Relaxed crystal structures

W2PO8F (C2), relaxed in HSE06+D3:
{"group": "C2", "cell": {"a": 19.847, "b": 5.224, "c": 6.48, "beta": 96.99}, "sites": [["W", "4c", 0.2828, 0.2538, 0.8364], ["W", "4c", 0.3834, 0.755, 0.5971], ["P", "4c", 0.4133, 0.2682, 0.2699], ["F", "4c", 0.4864, 0.2484, 0.2188], ["O", "4c", 0.2432, 0.0505, 0.0194], ["O", "4c", 0.3407, 0.4847, 0.7006], ["O", "4c", 0.3308, 0.9842, 0.7307], ["O", "4c", 0.4048, 0.0468, 0.4163], ["O", "4c", 0.4114, 0.5253, 0.3803], ["O", "4c", 0.3675, 0.2563, 0.0719], ["O", "4c", 0.2845, 0.7614, 0.3576], ["O", "4c", 0.4561, 0.7604, 0.7579]]}

CsW6O16F5 (P1), relaxed in HSE06+D3:
{"group": "P1", "cell": {"a": 7.494, "b": 7.277, "c": 9.276, "alpha": 103.08, "beta": 90.48, "gamma": 121.06}, "sites": [["Cs", "1a", 0.0033, 0.0078, -0.0013], ["W", "1a", 0.5299, 0.0866, 0.2386], ["W", "1a", 0.5807, 0.6005, 0.2041], ["W", "1a", 0.0575, 0.5604, 0.2092], ["W", "1a", 0.457, 0.8906, 0.7621], ["W", "1a", 0.4148, 0.3888, 0.789], ["W", "1a", 0.9377, 0.432, 0.7934], ["O", "1a", 0.4798, 0.3115, 0.2317], ["O", "1a", 0.8334, 0.3028, 0.2304], ["O", "1a", 0.8307, 0.6528, 0.1737], ["O", "1a", 0.2606, 0.512, 0.2328], ["O", "1a", 0.6129, 0.8624, 0.1879], ["O", "1a", 0.2513, 0.8551, 0.1811], ["O", "1a", 0.5537, 0.1143, 0.423], ["O", "1a", 0.4598, 0.4585, -0.0007], ["O", "1a", 0.997, 0.4573, 0.9991], ["O", "1a", 0.3763, 0.117, 0.7673], ["O", "1a", 0.7348, 0.1232, 0.7651], ["O", "1a", 0.7467, 0.5034, 0.8086], ["O", "1a", 0.1528, 0.3188, 0.7752], ["O", "1a", 0.5309, 0.709, 0.8198], ["O", "1a", 0.1731, 0.7128, 0.8162], ["O", "1a", 0.3816, 0.7659, 0.5788], ["F", "1a", 0.6435, 0.7088, 0.4101], ["F", "1a", 0.069, 0.7139, 0.401], ["F", "1a", 0.5262, 0.0518, 0], ["F", "1a", 0.4456, 0.3866, 0.5912], ["F", "1a", 0.9401, 0.3767, 0.5891]]}

W3O7(PO4)F (P1), relaxed in HSE06+D3:
{"group": "P1", "cell": {"a": 5.264, "b": 5.293, "c": 15.897, "alpha": 80.3, "beta": 89.76, "gamma": 89.39}, "sites": [["W", "1a", 0.027, 0.995, 0], ["W", "1a", 0.5233, 0.487, 0.0142], ["W", "1a", 0.5718, 0.9019, 0.3643], ["W", "1a", 0.0565, 0.3999, 0.3586], ["W", "1a", 0.0698, 0.7575, 0.6498], ["W", "1a", 0.5541, 0.2501, 0.6555], ["P", "1a", 0.2806, 0.7213, 0.1809], ["P", "1a", 0.7754, 0.3919, 0.8332], ["O", "1a", 0.2759, 0.81, 0.9695], ["O", "1a", 0.7557, 0.253, 0.0446], ["O", "1a", 0.2501, 0.2921, 0.0156], ["O", "1a", 0.7717, 0.7794, 0.9987], ["O", "1a", 0.0903, 0.8858, 0.1179], ["O", "1a", 0.4565, 0.5876, 0.1205], ["O", "1a", 0.4314, 0.8892, 0.2265], ["O", "1a", 0.128, 0.5076, 0.2318], ["O", "1a", 0.6193, 0.8612, 0.4697], ["O", "1a", 0.2814, 0.6235, 0.3783], ["O", "1a", 0.7868, 0.1566, 0.325], ["O", "1a", 0.7803, 0.6353, 0.3389], ["O", "1a", 0.2746, 0.1306, 0.3591], ["O", "1a", 0.5839, 0.492, 0.8962], ["O", "1a", 0.9503, 0.197, 0.8937], ["O", "1a", 0.927, 0.6059, 0.7877], ["O", "1a", 0.6237, 0.2297, 0.7823], ["O", "1a", 0.1189, 0.8232, 0.5445], ["O", "1a", 0.7783, 0.4947, 0.6359], ["O", "1a", 0.2855, 0.9711, 0.6892], ["O", "1a", 0.2765, 0.4639, 0.6752], ["O", "1a", 0.7737, 0.9824, 0.655], ["F", "1a", 0.9531, 0.3096, 0.4697], ["F", "1a", 0.4526, 0.2719, 0.5444]]}

RbW2O4F5 (C2/m), relaxed in HSE06+D3:
{"group": "C2/m", "cell": {"a": 15.127, "b": 6.629, "c": 3.798, "beta": 104.42}, "sites": [["Rb", "2a", 0, 0, 0], ["W", "4i", 0.355, 0, 0.3168], ["O", "4i", 0.2404, 0, 0.228], ["O", "4i", 0.3721, 0, 0.8656], ["F", "2d", 0, 0.5, 0.5], ["F", "8j", 0.12, 0.2223, 0.6103]]}

NaW2O4F5 (P1), relaxed in r2SCAN+rVV10:
{"group": "P1", "cell": {"a": 5.184, "b": 5.532, "c": 6.941, "alpha": 77.66, "beta": 90.34, "gamma": 118.37}, "sites": [["Na", "1a", 0.508, 0.016, 0.015], ["W", "1a", 0.8055, 0.5849, 0.1475], ["W", "1a", 0.2421, 0.4703, 0.7834], ["O", "1a", 0.6995, 0.2586, 0.291], ["O", "1a", 0.4545, 0.7878, 0.629], ["O", "1a", 0.5223, 0.4661, 0.9593], ["O", "1a", 0.0934, 0.6037, 0.9721], ["F", "1a", 0.9499, 0.0281, -0.0244], ["F", "1a", 0.0971, 0.8071, 0.2891], ["F", "1a", 0.5404, 0.6743, 0.2599], ["F", "1a", 0.871, 0.3649, 0.691], ["F", "1a", 0.2957, 0.2388, 0.6489]]}

RbW2O4F5 (P2/c), relaxed in HSE06+D3:
{"group": "P2/c", "cell": {"a": 3.778, "b": 6.586, "c": 14.72, "beta": 104.92}, "sites": [["Rb", "2e", 0, 0.2034, 0.25], ["W", "4g", 0.384, 0.2605, 0.6026], ["O", "4g", 0.1251, 0.2506, 0.878], ["O", "4g", 0.2494, 0.3149, 0.4875], ["F", "2f", 0.5, 0.8274, 0.25], ["F", "4g", 0.3328, 0.0236, 0.0969], ["F", "4g", 0.3904, 0.4779, 0.1548]]}

WONF (Pnma), relaxed in r2SCAN+rVV10:
{"group": "Pbnm", "cell": {"a": 4.044, "b": 13.568, "c": 3.753}, "sites": [["W", "4c", 0.0881, 0.0961, 0.25], ["O", "4c", 0.5032, 0.4404, 0.25], ["N", "4c", 0.5078, 0.096, 0.25], ["F", "4c", 0.0143, 0.2306, 0.25]]}

KW2O4F5 (P2/c), relaxed in HSE06+D3:
{"group": "P2/c", "cell": {"a": 3.766, "b": 6.359, "c": 14.803, "beta": 104.69}, "sites": [["K", "2f", 0.5, 0.2077, 0.25], ["W", "4g", 0.1183, 0.2608, 0.896], ["O", "4g", 0.2497, 0.3167, 0.0103], ["O", "4g", 0.3753, 0.2513, 0.6239], ["F", "2e", 0, 0.8355, 0.25], ["F", "4g", 0.109, 0.4685, 0.343], ["F", "4g", 0.1677, 0.033, 0.4018]]}

RbW3O7F5 (C2/m), relaxed in r2SCAN+rVV10:
{"group": "C2/m", "cell": {"a": 21.776, "b": 11.256, "c": 3.877, "beta": 101.03}, "sites": [["Rb", "4h", 0, 0.1645, 0.5], ["W", "4i", 0.1585, 0, 0.1972], ["W", "8j", 0.151, 0.333, 0.2001], ["O", "4i", 0.2378, 0, 0.2475], ["O", "4i", 0.1472, 0, 0.6458], ["O", "8j", 0.1486, 0.3341, 0.6474], ["O", "8j", 0.1474, 0.1707, 0.139], ["O", "4i", 0.1481, 0.5, 0.1379], ["F", "4i", 0.0613, 0, 0.0438], ["F", "8j", 0.0625, 0.3324, 0.0398], ["F", "8j", 0.2366, 0.3327, 0.2277]]}

KW2O4F5 (C2/c), relaxed in HSE06+D3:
{"group": "C2/c", "cell": {"a": 3.772, "b": 12.51, "c": 16.486, "beta": 103.28}, "sites": [["K", "4e", 0.5, 0.0942, 0.25], ["W", "8f", 0.1081, 0.1024, 0.8854], ["O", "8f", 0.2295, 0.1116, 0.9895], ["O", "8f", 0.384, 0.0985, 0.6323], ["F", "4e", 0, 0.9171, 0.25], ["F", "8f", 0.1214, 0.7537, 0.355], ["F", "8f", 0.1333, 0.0473, 0.3707]]}

KW2O4F5 (I-42m), relaxed in HSE06+D3:
{"group": "I-42m", "cell": {"a": 9.237, "c": 8.559}, "sites": [["K", "4c", 0, 0.5, 0], ["W", "8i", 0.1536, 0.1536, 0.1364], ["O", "8f", 0.204, 0, 0], ["O", "8i", 0.2247, 0.2247, 0.573], ["F", "4e", 0, 0, 0.2204], ["F", "16j", 0.0676, 0.2737, 0.2889]]}
